Relaxed surfaces of Ba3HfO5 (P4/ncc)

Miller indices refer to the conventional cell with roughly a = 7.7 Å, c = 11.7 Å. A slab's termination, or an adsorbate's site, needn't be the most stable one. Unless it was free, the lattice is the bulk crystal's, which may come from another functional.

A (102) slab (36 Ba, 12 Hf and 60 O atoms), relaxed in r2SCAN with the first 44 atoms held:
108
Lattice="7.6076 0 0 0 19.49 0 0 0 30.3908" pbc="T T F"
Ba 4.196 3.045 12.573
Ba 7.216 12.79 12.573
O 4.327 5.898 12.654
O 7.084 15.643 12.654
O 3.28 9.326 12.982
O 0.523 19.071 12.982
Ba 0.392 2.433 13.063
Ba 3.412 12.178 13.063
O 7.084 4.858 13.487
O 4.327 14.603 13.487
Ba 1.902 6.059 13.921
Ba 1.902 15.804 13.921
Hf 5.706 6.127 14.007
Hf 5.706 15.872 14.007
O 6.372 7.953 14.081
O 5.04 17.698 14.081
O 5.706 1.629 14.475
O 5.706 11.374 14.475
O 2.568 3.484 14.586
O 1.236 13.229 14.586
Ba 3.412 0.076 14.95
Ba 0.392 9.821 14.95
Ba 4.196 9.209 15.44
Ba 7.216 18.954 15.44
O 5.04 5.8 15.804
O 6.372 15.545 15.804
O 1.902 7.656 15.916
O 1.902 17.401 15.916
O 1.236 1.332 16.309
O 2.568 11.077 16.309
Hf 1.902 3.158 16.384
Hf 1.902 12.903 16.384
Ba 5.706 3.226 16.47
Ba 5.706 12.971 16.47
O 0.523 4.427 16.904
O 3.28 14.172 16.904
Ba 7.216 6.851 17.328
Ba 4.196 16.596 17.328
O 7.084 9.704 17.409
O 4.327 19.449 17.409
O 3.28 3.387 17.736
O 0.523 13.132 17.736
Ba 3.412 6.239 17.818
Ba 0.392 15.984 17.818
O 4.747 1.096 8.486
Ba 7.492 8.612 8.515
O 6.664 10.841 8.486
Ba 3.919 18.357 8.515
O 7.484 3.392 8.646
O 3.927 13.137 8.646
Ba 2.149 2.421 9.288
Hf 5.859 2.517 9.293
Ba 1.655 12.166 9.288
Hf 5.553 12.262 9.293
O 4.58 3.909 9.739
O 2.128 9.572 9.749
O 6.831 13.654 9.739
O 1.676 19.317 9.749
O 5.95 7.442 9.94
O 5.461 17.187 9.94
Ba 3.688 6.193 10.237
Ba 0.116 15.938 10.237
Ba 7.37 5.247 10.748
Ba 4.041 14.992 10.748
O 6.325 1.987 11.109
O 5.087 11.732 11.109
O 1.834 3.814 11.315
O 1.97 13.559 11.315
O 1.382 7.205 11.486
O 2.422 16.95 11.486
Hf 1.864 9.089 11.61
Hf 1.939 18.834 11.61
Ba 5.672 9.25 11.828
Ba 5.74 18.995 11.828
O 3.348 0.525 12.232
O 0.456 10.27 12.232
O 4.26 8.76 18.159
O 7.152 18.505 18.159
Ba 1.936 0.035 18.563
Ba 1.868 9.78 18.563
Hf 5.743 0.196 18.78
Hf 5.668 9.941 18.78
O 6.226 2.079 18.905
O 5.186 11.824 18.905
O 5.774 5.47 19.076
O 5.637 15.215 19.076
O 1.283 7.297 19.281
O 2.521 17.042 19.281
Ba 0.237 4.038 19.643
Ba 3.567 13.783 19.643
Ba 3.92 3.092 20.153
Ba 7.492 12.837 20.153
O 1.657 1.842 20.451
O 2.146 11.587 20.451
O 5.932 9.458 20.641
O 5.48 19.203 20.641
O 3.028 5.376 20.652
O 0.776 15.121 20.652
Hf 1.749 6.768 21.098
Ba 5.459 6.864 21.103
Hf 2.055 16.513 21.098
Ba 5.952 16.609 21.103
O 0.124 5.893 21.745
O 3.68 15.638 21.745
Ba 0.115 0.673 21.876
O 2.86 8.189 21.905
Ba 3.688 10.418 21.876
O 0.944 17.934 21.905

A (001) slab (12 Ba, 4 Hf and 20 O atoms), relaxed in r2SCAN:
36
Lattice="7.6076 0 0 0 7.6076 0 0 0 27.9802" pbc="T T F"
Ba 4.537 0.077 8.292
Ba 6.874 3.726 8.292
O 5.706 5.706 8.678
O 7.079 1.417 9.706
O 4.332 2.387 9.706
O 1.018 4.28 9.863
O 2.786 7.132 9.863
Ba 1.902 1.902 10.867
Hf 1.902 5.706 10.871
Hf 5.706 1.902 10.981
Ba 5.706 5.706 11.295
O 3.182 4.948 12.136
O 0.622 6.464 12.136
O 5.103 0.495 12.189
O 6.308 3.309 12.189
O 1.902 1.902 13.484
Ba 0.463 4.191 13.929
Ba 3.341 7.22 13.929
Ba 7.145 0.387 14.052
Ba 4.267 3.416 14.052
O 5.706 5.706 14.496
O 4.426 1.144 15.844
O 6.986 2.66 15.844
O 2.505 4.299 15.791
O 1.299 7.113 15.791
Ba 1.902 1.902 16.685
Hf 1.902 5.706 16.999
Hf 5.706 1.902 17.109
Ba 5.706 5.706 17.113
O 6.59 0.476 18.117
O 4.822 3.328 18.117
O 0.528 5.221 18.274
O 3.275 6.19 18.274
O 1.902 1.902 19.303
Ba 3.07 3.881 19.689
Ba 0.733 7.53 19.689
